Relaxed crystal structures

ScMg3Cu4 (Im-3m), relaxed in r2SCAN:
{"group": "Im-3m", "cell": {"a": 6.324}, "sites": [["Sc", "2a", 0, 0, 0], ["Mg", "6b", 0, 0.5, 0.5], ["Cu", "8c", 0.25, 0.25, 0.25]]}

ScMg5Au4 (P4/m), relaxed in r2SCAN:
{"group": "P4/m", "cell": {"a": 7.415, "c": 3.383}, "sites": [["Sc", "1a", 0, 0, 0], ["Mg", "4j", 0.3988, 0.171, 0], ["Mg", "1d", 0.5, 0.5, 0.5], ["Au", "4k", 0.1292, 0.2919, 0.5]]}

ScMg4Au3 (Pbam), relaxed in r2SCAN:
{"group": "Pbam", "cell": {"a": 5.84, "b": 11.381, "c": 4.558}, "sites": [["Sc", "2c", 0, 0.5, 0], ["Mg", "4g", 0.138, 0.2304, 0], ["Mg", "4h", 0.3508, 0.3883, 0.5], ["Au", "2a", 0, 0, 0], ["Au", "4h", 0.3848, 0.1428, 0.5]]}

ScMg5Au4 (Pmn21), relaxed in r2SCAN:
{"group": "Pmn2_1", "cell": {"a": 4.634, "b": 5.858, "c": 13.732}, "sites": [["Sc", "2a", 0, 0.4166, 0.043], ["Mg", "2a", 0, 0.9017, 0.4534], ["Mg", "2a", 0, 0.7239, 0.8518], ["Mg", "2a", 0, 0.2092, 0.6423], ["Mg", "2a", 0, 0.0711, 0.2306], ["Mg", "2a", 0, 0.5717, 0.2692], ["Au", "2a", 0, 0.9078, 0.0415], ["Au", "2a", 0, 0.3903, 0.4527], ["Au", "2a", 0, 0.192, 0.8433], ["Au", "2a", 0, 0.6881, 0.6534]]}

Sc2Mg3Zn7 (P-3m1), relaxed in r2SCAN:
{"group": "P-3m1", "cell": {"a": 5.228, "c": 8.638}, "sites": [["Mg", "1a", 0, 0, 0], ["Zn", "1b", 0, 0, 0.5], ["Mg", "2d", "1/3", "2/3", 0.0713], ["Sc", "2d", "1/3", "2/3", 0.4381], ["Zn", "6i", 0.829, 0.171, 0.2601]]}

ScMg5Au4 (R-3m), relaxed in r2SCAN:
{"group": "R-3m", "cell": {"a": 4.706, "c": 28.946}, "sites": [["Mg", "3a", 0, 0, 0], ["Mg", "6c", 0, 0, 0.1012], ["Au", "6c", 0, 0, 0.1948], ["Mg", "6c", 0, 0, 0.2908], ["Au", "6c", 0, 0, 0.3907], ["Sc", "3b", 0, 0, 0.5]]}

ScMgHg2 (Fm-3m), relaxed in r2SCAN:
{"group": "Fm-3m", "cell": {"a": 6.9}, "sites": [["Sc", "4a", 0, 0, 0], ["Mg", "4b", 0.5, 0.5, 0.5], ["Hg", "8c", 0.25, 0.25, 0.25]]}

ScMg5Au4 (R-3m), no spin, relaxed in r2SCAN:
{"group": "R-3m", "cell": {"a": 4.693, "c": 58.309}, "sites": [["Mg", "3a", 0, 0, 0], ["Mg", "6c", 0, 0, 0.0504], ["Mg", "6c", 0, 0, 0.1016], ["Au", "6c", 0, 0, 0.1507], ["Sc", "6c", 0, 0, 0.2005], ["Au", "6c", 0, 0, 0.255], ["Mg", "6c", 0, 0, 0.3066], ["Au", "6c", 0, 0, 0.3574], ["Mg", "6c", 0, 0, 0.4058], ["Au", "6c", 0, 0, 0.4529], ["Mg", "3b", 0, 0, 0.5]]}

ScMg5Au4 (R-3m), relaxed in r2SCAN:
{"group": "R-3m", "cell": {"a": 4.693, "c": 58.309}, "sites": [["Mg", "3a", 0, 0, 0], ["Mg", "6c", 0, 0, 0.0504], ["Mg", "6c", 0, 0, 0.1016], ["Au", "6c", 0, 0, 0.1507], ["Sc", "6c", 0, 0, 0.2005], ["Au", "6c", 0, 0, 0.255], ["Mg", "6c", 0, 0, 0.3066], ["Au", "6c", 0, 0, 0.3574], ["Mg", "6c", 0, 0, 0.4058], ["Au", "6c", 0, 0, 0.4529], ["Mg", "3b", 0, 0, 0.5]]}
